Relaxed structures from a DFT study of C on As's site at the As core of the Lomer edge dislocation in GaAs (F-43m)

They can include metastable forms and reference structures, such as a clean host or a free molecule. Learned potentials proposed many of the starting structures, and made any amorphous part.

Carriers that the clean core traps (280 As and 280 Ga atoms, charge -2), relaxed in r2SCAN:
560
Lattice="19.9079 -20.1493 -2.0116 19.9108 20.1493 1.9971 0 0 16.0337" pbc="T T T"
Ga 19.947 -18 -0.01
As 22.043 -16.564 -0.011
As 18.085 -16.491 -0.007
Ga 24.435 -12.289 -0.011
Ga 20.451 -12.239 -0.007
Ga 16.547 -12.141 -0.008
Ga 12.631 -11.981 -0.005
As 26.511 -10.896 -0.012
As 18.534 -10.752 -0.008
As 22.462 -10.806 -0.008
As 10.615 -10.674 -0.004
As 14.638 -10.678 -0.006
Ga 8.631 -6.675 -0.003
Ga 12.599 -6.674 -0.005
Ga 16.502 -6.562 -0.006
Ga 20.378 -6.472 -0.008
Ga 24.395 -6.466 -0.01
Ga 28.488 -6.396 -0.011
Ga 32.563 -6.396 -0.012
As 10.615 -5.363 -0.004
As 6.725 -5.223 -0.003
As 14.506 -5.224 -0.005
As 18.361 -5.036 -0.007
As 22.328 -5.026 -0.009
As 26.372 -4.98 -0.007
As 34.678 -4.979 -0.015
As 30.525 -4.879 -0.011
Ga 9.398 -1.238 -0.003
Ga 11.833 -1.238 -0.005
Ga 5.55 -0.821 -0.002
Ga 15.681 -0.821 -0.006
Ga 1.536 -0.738 0
Ga 19.696 -0.738 -0.008
Ga 23.738 -0.697 -0.006
Ga 37.314 -0.695 -0.016
Ga 27.794 -0.628 -0.011
Ga 33.254 -0.628 -0.011
As 19.55 -19.4 1.995
Ga 18.305 -15.082 1.997
Ga 22.259 -15.141 1.994
As 20.339 -13.659 1.997
As 24.346 -13.742 1.993
As 16.477 -13.517 1.997
Ga 18.535 -9.357 1.996
Ga 22.467 -9.36 1.996
Ga 26.506 -9.406 1.992
Ga 10.615 -9.332 2
Ga 14.629 -9.333 1.998
As 8.605 -8.017 2.001
As 12.624 -8.016 1.999
As 16.58 -7.932 1.998
As 20.477 -7.898 1.996
As 24.475 -7.928 1.995
As 28.507 -7.893 1.993
Ga 10.616 -4.03 2
Ga 6.842 -3.861 2.001
Ga 14.389 -3.861 1.999
Ga 18.167 -3.621 1.997
Ga 22.14 -3.593 1.995
Ga 26.237 -3.519 1.997
Ga 34.812 -3.517 1.99
Ga 30.525 -3.374 1.993
As 8.791 -2.513 2.001
As 12.44 -2.514 2
As 5.117 -2.213 2.002
As 16.114 -2.214 1.998
As 20.054 -2.144 1.996
As 24.066 -2.119 1.998
As 36.984 -2.117 1.988
As 28.223 -2.013 1.993
As 32.825 -2.013 1.993
Ga 8.183 1.909 2.001
Ga 13.049 1.909 1.999
Ga 4.054 2.1 2.003
Ga 17.179 2.101 1.997
Ga 21.194 2.148 1.998
Ga 25.107 2.214 1.994
Ga 35.944 2.215 1.991
Ga 28.79 2.671 1.997
Ga 32.26 2.67 1.989
As 10.617 3.102 2
As 6.241 3.466 2.002
As 14.991 3.466 1.999
As 19.098 3.584 1.999
As 23.055 3.658 1.996
As 26.766 3.929 1.996
As 34.283 3.929 1.99
As 30.525 4.27 1.993
Ga 8.602 7.712 2
Ga 12.632 7.713 2
Ga 16.707 7.86 2
Ga 20.69 7.91 1.996
Ga 24.593 8.008 1.996
Ga 28.51 8.168 1.994
As 10.617 9.233 2
As 14.631 9.252 2.001
As 18.678 9.343 1.997
As 22.606 9.398 1.997
As 26.502 9.471 1.995
Ga 24.639 13.588 1.995
Ga 16.747 13.684 1.999
Ga 20.763 13.677 1.997
As 18.814 15.124 1.998
As 22.781 15.113 1.996
Ga 19.947 -18 3.999
As 22.043 -16.564 3.998
As 18.085 -16.491 4.002
Ga 24.435 -12.289 3.998
Ga 20.451 -12.239 4.001
Ga 16.547 -12.141 4.001
Ga 12.631 -11.981 4.003
As 26.511 -10.896 3.996
As 18.534 -10.752 4.001
As 22.462 -10.806 4.001
As 10.615 -10.674 4.004
As 14.638 -10.678 4.002
Ga 8.631 -6.675 4.005
Ga 12.6 -6.674 4.003
Ga 16.502 -6.562 4.002
Ga 20.378 -6.472 4
Ga 24.395 -6.466 3.999
Ga 28.488 -6.396 3.998
Ga 32.563 -6.396 3.996
As 10.615 -5.363 4.004
As 6.725 -5.223 4.005
As 14.506 -5.224 4.003
As 18.361 -5.036 4.002
As 22.328 -5.026 3.999
As 26.372 -4.98 4.001
As 34.678 -4.979 3.993
As 30.525 -4.879 3.997
Ga 9.398 -1.238 4.005
Ga 11.833 -1.238 4.004
Ga 5.55 -0.821 4.006
Ga 15.681 -0.821 4.002
Ga 1.536 -0.738 4.008
Ga 19.696 -0.738 4.001
Ga 23.738 -0.697 4.002
Ga 37.313 -0.696 3.992
Ga 27.794 -0.628 3.997
Ga 33.254 -0.627 3.997
As 7.749 0.528 4.005
As 13.482 0.528 4.003
As 3.676 0.697 4.008
As 17.555 0.698 4.001
As 21.59 0.748 4.003
As 25.611 0.839 3.999
As 35.44 0.84 3.996
As 29.279 1.333 4
As 31.77 1.333 3.994
Ga 10.617 4.629 4.004
Ga 6.404 4.909 4.006
Ga 14.829 4.909 4.003
Ga 18.883 5.007 4.003
Ga 22.835 5.067 4
Ga 26.677 5.301 4
Ga 34.373 5.301 3.994
Ga 30.525 5.57 3.997
As 8.584 6.207 4.005
As 12.65 6.207 4.004
As 16.795 6.407 4.004
As 20.802 6.49 4
As 24.662 6.632 4.001
As 28.515 6.834 3.998
As 32.535 6.834 3.996
Ga 10.617 10.741 4.004
Ga 14.636 10.743 4.005
Ga 18.674 10.789 4.001
Ga 22.605 10.792 4.001
Ga 26.512 10.816 3.999
As 16.666 12.222 4.002
As 24.561 12.218 3.999
As 12.635 12.255 4.004
As 20.664 12.252 4.001
Ga 22.975 16.527 4
Ga 19.002 16.558 4.002
As 21.089 18.006 4.001
As 19.551 -19.4 6.003
Ga 18.305 -15.082 6.006
Ga 22.259 -15.141 6.002
As 20.339 -13.659 6.005
As 24.346 -13.742 6.002
As 16.477 -13.517 6.005
Ga 18.536 -9.358 6.005
Ga 22.467 -9.36 6.005
Ga 26.507 -9.406 6.001
Ga 10.615 -9.332 6.008
Ga 14.628 -9.333 6.007
As 8.605 -8.017 6.01
As 12.624 -8.016 6.007
As 16.58 -7.932 6.006
As 20.477 -7.898 6.005
As 24.475 -7.928 6.003
As 28.507 -7.893 6.001
Ga 10.615 -4.03 6.008
Ga 6.843 -3.861 6.009
Ga 14.39 -3.862 6.008
Ga 18.167 -3.622 6.006
Ga 22.14 -3.593 6.003
Ga 26.237 -3.518 6.005
Ga 34.812 -3.517 5.998
Ga 30.525 -3.375 6.001
As 8.791 -2.512 6.009
As 12.44 -2.515 6.008
As 5.117 -2.214 6.011
As 16.114 -2.213 6.006
As 20.053 -2.144 6.005
As 24.066 -2.119 6.007
As 36.984 -2.117 5.996
As 28.223 -2.013 6.002
As 32.825 -2.013 6.001
Ga 8.184 1.909 6.009
Ga 13.05 1.909 6.008
Ga 4.054 2.101 6.012
Ga 17.179 2.101 6.005
Ga 21.194 2.148 6.007
Ga 25.107 2.214 6.003
Ga 35.944 2.215 6
Ga 28.79 2.67 6.005
Ga 32.26 2.671 5.998
As 10.616 3.102 6.009
As 6.242 3.466 6.01
As 14.991 3.466 6.007
As 19.098 3.584 6.008
As 23.055 3.658 6.004
As 26.767 3.929 6.004
As 34.283 3.929 5.998
As 30.525 4.27 6.001
Ga 8.602 7.712 6.009
Ga 12.632 7.713 6.008
Ga 16.707 7.86 6.008
Ga 20.69 7.91 6.005
Ga 24.593 8.008 6.005
Ga 28.51 8.168 6.003
As 10.617 9.233 6.009
As 14.631 9.252 6.009
As 18.678 9.343 6.005
As 22.606 9.398 6.005
As 26.502 9.471 6.003
Ga 24.639 13.588 6.003
Ga 16.747 13.684 6.007
Ga 20.763 13.677 6.005
As 18.814 15.124 6.006
As 22.781 15.113 6.004
Ga 19.947 -18 8.007
As 22.044 -16.564 8.006
As 18.085 -16.491 8.01
Ga 24.435 -12.289 8.006
Ga 20.451 -12.239 8.01
Ga 16.547 -12.141 8.009
Ga 12.631 -11.982 8.012
As 26.511 -10.896 8.005
As 18.534 -10.752 8.009
As 22.462 -10.806 8.009
As 10.615 -10.674 8.013
As 14.638 -10.678 8.011
Ga 8.631 -6.675 8.014
Ga 12.599 -6.674 8.012
Ga 16.502 -6.562 8.01
Ga 20.378 -6.472 8.009
Ga 24.395 -6.466 8.007
Ga 28.488 -6.396 8.006
Ga 32.563 -6.396 8.005
As 10.615 -5.363 8.013
As 6.725 -5.223 8.013
As 14.506 -5.224 8.012
As 18.361 -5.036 8.01
As 22.328 -5.026 8.008
As 26.372 -4.98 8.009
As 34.678 -4.979 8.002
As 30.525 -4.879 8.006
Ga 9.399 -1.238 8.014
Ga 11.833 -1.238 8.011
Ga 5.55 -0.821 8.015
Ga 15.681 -0.821 8.011
Ga 1.536 -0.738 8.016
Ga 19.696 -0.738 8.009
Ga 23.738 -0.697 8.011
Ga 37.314 -0.695 8.001
Ga 27.794 -0.629 8.006
Ga 33.254 -0.628 8.005
As 7.749 0.528 8.014
As 13.482 0.528 8.012
As 3.677 0.698 8.016
As 17.555 0.698 8.009
As 21.59 0.747 8.011
As 25.611 0.839 8.007
As 35.44 0.84 8.004
As 29.279 1.333 8.009
As 31.77 1.333 8.002
Ga 10.617 4.628 8.013
Ga 6.404 4.909 8.014
Ga 14.829 4.909 8.011
Ga 18.883 5.007 8.012
Ga 22.835 5.067 8.008
Ga 26.677 5.301 8.009
Ga 34.373 5.301 8.003
Ga 30.525 5.569 8.006
As 8.584 6.207 8.013
As 12.65 6.207 8.012
As 16.795 6.407 8.013
As 20.802 6.49 8.009
As 24.662 6.632 8.009
As 28.516 6.834 8.007
As 32.535 6.834 8.005
Ga 10.617 10.741 8.013
Ga 14.636 10.743 8.013
Ga 18.674 10.789 8.01
Ga 22.606 10.793 8.009
Ga 26.512 10.816 8.008
As 16.666 12.222 8.011
As 24.561 12.218 8.008
As 12.635 12.255 8.013
As 20.664 12.252 8.01
Ga 22.975 16.528 8.008
Ga 19.002 16.557 8.011
As 21.088 18.006 8.01
As 19.551 -19.4 10.011
Ga 18.305 -15.082 10.014
Ga 22.259 -15.141 10.011
As 20.339 -13.659 10.014
As 24.346 -13.742 10.01
As 16.477 -13.518 10.013
Ga 18.535 -9.357 10.013
Ga 22.467 -9.36 10.013
Ga 26.507 -9.406 10.009
Ga 10.615 -9.332 10.017
Ga 14.628 -9.333 10.015
As 8.605 -8.017 10.018
As 12.624 -8.016 10.016
As 16.58 -7.932 10.015
As 20.477 -7.898 10.013
As 24.475 -7.928 10.012
As 28.507 -7.893 10.01
Ga 10.616 -4.03 10.017
Ga 6.842 -3.862 10.018
Ga 14.389 -3.861 10.016
Ga 18.167 -3.622 10.014
Ga 22.14 -3.593 10.012
Ga 26.237 -3.519 10.013
Ga 34.812 -3.518 10.006
Ga 30.525 -3.375 10.01
As 8.791 -2.513 10.018
As 12.44 -2.514 10.016
As 5.117 -2.213 10.019
As 16.114 -2.213 10.015
As 20.053 -2.144 10.013
As 24.067 -2.118 10.015
As 36.984 -2.117 10.005
As 28.223 -2.013 10.01
As 32.825 -2.013 10.009
Ga 8.184 1.909 10.018
Ga 13.049 1.909 10.016
Ga 4.054 2.101 10.02
Ga 17.178 2.101 10.014
Ga 21.194 2.148 10.015
Ga 25.107 2.214 10.011
Ga 35.944 2.215 10.008
Ga 28.789 2.67 10.013
Ga 32.26 2.67 10.006
As 10.617 3.102 10.017
As 6.242 3.466 10.019
As 14.991 3.466 10.015
As 19.098 3.584 10.016
As 23.055 3.658 10.012
As 26.767 3.929 10.013
As 34.283 3.929 10.007
As 30.525 4.269 10.01
Ga 8.602 7.712 10.017
Ga 12.632 7.713 10.017
Ga 16.707 7.86 10.017
Ga 20.69 7.91 10.013
Ga 24.593 8.008 10.013
Ga 28.51 8.168 10.011
As 10.617 9.233 10.017
As 14.631 9.253 10.018
As 18.678 9.343 10.014
As 22.606 9.398 10.013
As 26.502 9.471 10.012
Ga 24.639 13.588 10.012
Ga 16.747 13.684 10.015
Ga 20.763 13.677 10.014
As 18.814 15.124 10.015
As 22.781 15.113 10.012
Ga 19.947 -18 12.016
As 22.044 -16.564 12.014
As 18.085 -16.491 12.018
Ga 24.435 -12.289 12.014
Ga 20.451 -12.239 12.018
Ga 16.547 -12.141 12.017
Ga 12.631 -11.982 12.02
As 26.511 -10.896 12.013
As 18.534 -10.752 12.017
As 22.462 -10.806 12.017
As 10.615 -10.674 12.021
As 14.638 -10.678 12.019
Ga 8.631 -6.675 12.022
Ga 12.599 -6.674 12.02
Ga 16.502 -6.562 12.019
Ga 20.378 -6.472 12.017
Ga 24.395 -6.466 12.016
Ga 28.488 -6.396 12.014
Ga 32.563 -6.396 12.013
As 10.615 -5.363 12.021
As 6.725 -5.223 12.022
As 14.505 -5.224 12.02
As 18.36 -5.036 12.018
As 22.328 -5.026 12.016
As 26.372 -4.98 12.018
As 34.678 -4.979 12.01
As 30.525 -4.879 12.014
Ga 9.399 -1.238 12.021
Ga 11.833 -1.238 12.021
Ga 5.55 -0.821 12.023
Ga 15.681 -0.821 12.019
Ga 1.536 -0.738 12.025
Ga 19.696 -0.738 12.017
Ga 23.737 -0.697 12.019
Ga 37.314 -0.695 12.009
Ga 27.794 -0.628 12.014
Ga 33.254 -0.628 12.014
As 7.749 0.528 12.022
As 13.482 0.528 12.02
As 3.677 0.698 12.025
As 17.555 0.698 12.018
As 21.59 0.747 12.019
As 25.611 0.839 12.015
As 35.441 0.84 12.012
As 29.279 1.333 12.017
As 31.77 1.333 12.011
Ga 10.617 4.628 12.021
Ga 6.405 4.909 12.023
Ga 14.829 4.909 12.02
Ga 18.883 5.007 12.02
Ga 22.835 5.067 12.017
Ga 26.677 5.301 12.017
Ga 34.373 5.301 12.011
Ga 30.525 5.569 12.014
As 8.584 6.207 12.022
As 12.65 6.207 12.021
As 16.795 6.407 12.021
As 20.802 6.49 12.017
As 24.662 6.632 12.018
As 28.516 6.834 12.015
As 32.535 6.834 12.013
Ga 10.617 10.741 12.021
Ga 14.636 10.743 12.022
Ga 18.674 10.789 12.018
Ga 22.605 10.792 12.018
Ga 26.512 10.816 12.016
As 16.666 12.222 12.019
As 24.561 12.218 12.016
As 12.635 12.255 12.021
As 20.664 12.252 12.018
Ga 22.975 16.527 12.017
Ga 19.002 16.558 12.019
As 21.089 18.006 12.018
As 19.551 -19.4 14.02
Ga 18.305 -15.082 14.023
Ga 22.259 -15.141 14.019
As 20.339 -13.659 14.022
As 24.346 -13.742 14.018
As 16.477 -13.517 14.022
Ga 18.536 -9.358 14.022
Ga 22.467 -9.36 14.021
Ga 26.506 -9.406 14.018
Ga 10.615 -9.332 14.025
Ga 14.628 -9.333 14.023
As 8.605 -8.017 14.026
As 12.624 -8.016 14.024
As 16.58 -7.932 14.023
As 20.477 -7.898 14.021
As 24.475 -7.928 14.02
As 28.507 -7.893 14.018
Ga 10.615 -4.03 14.025
Ga 6.842 -3.861 14.026
Ga 14.39 -3.862 14.024
Ga 18.167 -3.622 14.023
Ga 22.14 -3.593 14.02
Ga 26.237 -3.518 14.022
Ga 34.812 -3.518 14.015
Ga 30.525 -3.375 14.018
As 8.791 -2.512 14.026
As 12.44 -2.514 14.025
As 5.117 -2.213 14.027
As 16.114 -2.213 14.023
As 20.053 -2.144 14.021
As 24.066 -2.118 14.023
As 36.984 -2.117 14.013
As 28.223 -2.013 14.019
As 32.825 -2.013 14.018
Ga 8.184 1.909 14.026
Ga 13.049 1.909 14.024
Ga 4.054 2.101 14.029
Ga 17.179 2.101 14.022
Ga 21.194 2.148 14.024
Ga 25.107 2.214 14.02
Ga 35.944 2.215 14.017
Ga 28.789 2.67 14.022
Ga 32.26 2.67 14.015
As 10.616 3.102 14.025
As 6.242 3.466 14.027
As 14.991 3.466 14.024
As 19.098 3.584 14.025
As 23.055 3.658 14.021
As 26.767 3.929 14.021
As 34.283 3.929 14.015
As 30.525 4.269 14.018
Ga 8.602 7.712 14.026
Ga 12.632 7.713 14.025
Ga 16.707 7.86 14.025
Ga 20.69 7.91 14.021
Ga 24.593 8.008 14.022
Ga 28.51 8.168 14.019
As 10.617 9.233 14.025
As 14.631 9.253 14.026
As 18.678 9.343 14.022
As 22.606 9.398 14.022
As 26.502 9.471 14.02
Ga 24.639 13.588 14.02
Ga 16.747 13.684 14.024
Ga 20.763 13.677 14.022
As 18.814 15.124 14.023
As 22.781 15.113 14.021
As 7.749 0.528 16.03
As 13.482 0.528 16.028
As 3.677 0.698 16.033
As 17.555 0.698 16.026
As 21.59 0.747 16.028
As 25.611 0.839 16.024
As 35.44 0.84 16.021
As 29.279 1.333 16.026
As 31.769 1.333 16.019
Ga 10.617 4.628 16.029
Ga 6.404 4.909 16.031
Ga 14.829 4.909 16.028
Ga 18.883 5.007 16.029
Ga 22.835 5.067 16.025
Ga 26.677 5.301 16.025
Ga 34.373 5.301 16.019
Ga 30.525 5.569 16.022
As 8.584 6.207 16.03
As 12.65 6.207 16.029
As 16.795 6.407 16.029
As 20.802 6.49 16.025
As 24.662 6.632 16.026
As 28.515 6.834 16.023
As 32.535 6.834 16.021
Ga 10.617 10.741 16.03
Ga 14.636 10.743 16.03
Ga 18.674 10.789 16.026
Ga 22.606 10.793 16.026
Ga 26.512 10.816 16.024
As 16.666 12.222 16.028
As 24.561 12.218 16.025
As 12.635 12.255 16.029
As 20.664 12.252 16.026
Ga 22.975 16.528 16.025
Ga 19.002 16.557 16.028
As 21.088 18.006 16.026
